Trigonal Rb2NaMnH6 from first principles

The starting structure is a guess, made by putting other elements into another crystal's structure, and relaxing or resizing it with learned potentials.

How was it computed?
The geometry is from HSE06 (our DFT code, 420 eV cutoff) under symmetry constraints. Single-point runs followed with r2SCAN+SOC (VASP). Values from r2SCAN (our DFT code) follow a separate relaxation.

Computing times, on virtual CPUs of a shared AMD EPYC server
Method | k-points | One run
HSE06 (our DFT code) | 5×5×5 | 66 s on 4 CPUs
HSE06 (VASP) | 3×3×3 | not given
r2SCAN (our DFT code) | 5×5×5 | 50 s on 1 CPU
TASK (VASP) | 5×5×5 | not given
revTPSS (VASP) | 5×5×5 | not given
r2SCAN+SOC (VASP) | 5×5×5 | not given
HISS (our DFT code) | 3×3×3 | 60 s on 1 CPU
One run is the wall time to compute the 10-atom cell from scratch, at fixed geometry with those k-points, plus any analysis of its bands, orbitals and charges, which differs between methods. Semilocal runs correct the energies, forces and stresses of HSE06 (VASP) for a coarse k-mesh, and a single run's time leaves them out.

The formation energy's elemental references include antiferromagnetic fcc Mn. Bulk Rb2NaMnH6 was computed with parallel spins. At its relaxed geometry under PBEsol, the lower of two antiparallel starts ends within 15 meV per magnetic atom, so the true order is left open.

Where are the atoms?
data_Rb2NaMnH6
_symmetry_space_group_name_H-M 'P-3m1'
_symmetry_Int_Tables_number 164
_cell_length_a 6.041
_cell_length_b 6.041
_cell_length_c 5.609
_cell_angle_alpha 90
_cell_angle_beta 90
_cell_angle_gamma 120
loop_
_atom_site_label
_atom_site_fract_x
_atom_site_fract_y
_atom_site_fract_z
H1 0.261 0.1305 0.3251
Na1 0 0 0
Mn1 0 0 0.5
Rb1 0.3333 0.6667 0.3261

What is known of its stability?
At 0 K, PBEsol in our DFT code finds no imaginary vibration at the zone centre.

What does the calculation predict?
Method | Band gap (eV) | Formation energy (eV/atom) | Spin moment per atom (μB) | Volume per atom (Å³)
HSE06 | 2.52 | −0.140 | 0.20 | 17.73
r2SCAN | 0.63 | −0.222 | 0.20 | 17.46
r2SCAN+SOC | 0.60 | n/a | 0.20 | n/a

The hybrid HISS in our DFT code disagrees on the band gap, giving 3.55 eV. TASK in the program VASP disagrees on the spin moment per atom, giving 0.40 μB. PBEsol in the program GPAW has no result, as it failed a test of convergence. PBEsol+DMFT in the program w2dynamics has no result, as its self-consistent loop didn't settle.